Relaxed structures: Rh2Si on Ge(111)

The contact is strained to fit the semiconductor's face, in one or more orientations, and the learned potential PET-MAD chose the terminations. DFT then relaxed each cell, with the semiconductor's middle held.

A periodic cell with two interfaces (Ge58Rh40Si16), relaxed in r2SCAN:
114
Lattice="8.0266 0 0 -4.0133 6.9512 0 1.9942 0.8027 36.8754" pbc="T T T"
Ge 2.007 3.476 1.229
Ge 6.02 3.476 1.229
Ge 0 6.951 1.229
Ge 4.013 6.951 1.229
Ge 2.007 1.159 2.048
Ge 6.02 1.159 2.048
Ge 0 4.634 2.048
Ge 4.013 4.634 2.048
Ge 2.007 1.159 4.506
Ge 6.02 1.159 4.506
Ge 0 4.634 4.506
Ge 4.013 4.634 4.506
Ge 0 2.317 5.325
Ge 4.013 2.317 5.325
Ge -2.007 5.793 5.325
Ge 2.007 5.793 5.325
Ge -0.007 2.26 7.821
Ge 4.012 2.343 7.756
Ge -2.015 5.789 7.803
Ge 2.004 5.78 7.801
Ge 1.989 3.459 8.609
Ge 6.026 3.468 8.611
Ge -0.006 6.978 8.587
Ge 4.002 6.888 8.693
Ge 4.005 0.771 10.959
Ge 2.072 3.297 11.072
Ge 5.925 3.299 11.068
Ge 4.005 6.583 11.195
Ge -0.007 5.182 11.469
Rh 1.861 1.06 11.957
Rh 6.153 1.066 11.954
Rh 2.261 5.257 12.463
Rh 5.751 5.255 12.452
Rh 3.994 2.886 12.605
Rh -0.012 3.015 12.58
Rh -0.007 6.902 13.449
Rh 4 7.036 13.738
Si -0.015 4.728 14.227
Si 4.014 4.719 14.168
Si 2.059 1.175 14.269
Si 5.962 1.168 14.274
Rh 1.988 3.449 14.655
Rh 6.023 3.438 14.663
Rh -1.963 6.088 15.422
Rh 1.929 6.08 15.416
Rh 4.013 1.709 15.728
Rh 8.043 1.765 15.838
Rh 0.001 4.385 16.536
Rh 4.018 4.412 16.486
Si 2.013 3.162 17.031
Si 5.998 3.162 17.037
Si -0.016 6.655 16.974
Si 3.997 6.657 16.954
Rh 2 0.91 17.579
Rh 6.007 0.902 17.571
Rh 2.03 5.181 18.295
Rh 6.037 5.203 18.278
Rh -0.033 2.566 18.617
Rh 3.974 2.588 18.599
Rh -0.004 6.867 19.326
Rh 4.004 6.859 19.317
Si 2.005 1.111 19.943
Si 6.019 1.113 19.921
Si 0.006 4.606 19.857
Si 3.991 4.606 19.863
Rh 1.986 3.356 20.408
Rh 6.003 3.383 20.357
Rh -2.039 5.999 21.054
Rh 1.991 6.057 21.167
Rh 4.075 1.688 21.479
Rh 7.967 1.679 21.474
Rh -0.018 4.327 22.229
Rh 4.016 4.316 22.237
Si 0.042 6.597 22.615
Si 3.944 6.59 22.62
Si 1.991 3.043 22.723
Si 6.02 3.036 22.664
Rh 2.005 0.726 23.151
Rh 6.011 0.862 23.443
Rh 6.017 4.752 24.304
Rh 2.01 4.879 24.281
Rh 0.254 2.505 24.434
Rh 3.742 2.503 24.424
Rh -0.148 6.697 24.934
Rh 4.144 6.703 24.931
Ge 6.011 2.586 25.42
Ge 2 1.178 25.692
Ge 0.079 4.463 25.815
Ge 3.933 4.465 25.811
Ge 2 6.992 25.927
Ge 2.005 0.866 28.19
Ge 6.013 0.779 28.297
Ge -0.018 4.289 28.27
Ge 4.017 4.297 28.271
Ge 4.003 1.976 29.077
Ge 8.023 1.967 29.075
Ge 1.995 5.413 29.122
Ge 6.014 5.494 29.058
Ge 4.001 1.961 31.551
Ge 8.014 1.961 31.551
Ge 1.994 5.437 31.551
Ge 6.008 5.437 31.551
Ge 1.994 3.12 32.37
Ge 6.008 3.12 32.37
Ge -0.012 6.595 32.37
Ge 4.001 6.595 32.37
Ge 1.994 3.12 34.827
Ge 6.008 3.12 34.827
Ge -0.012 6.595 34.827
Ge 4.001 6.595 34.827
Ge 1.994 0.803 35.647
Ge 6.008 0.803 35.647
Ge -0.012 4.278 35.647
Ge 4.001 4.278 35.647
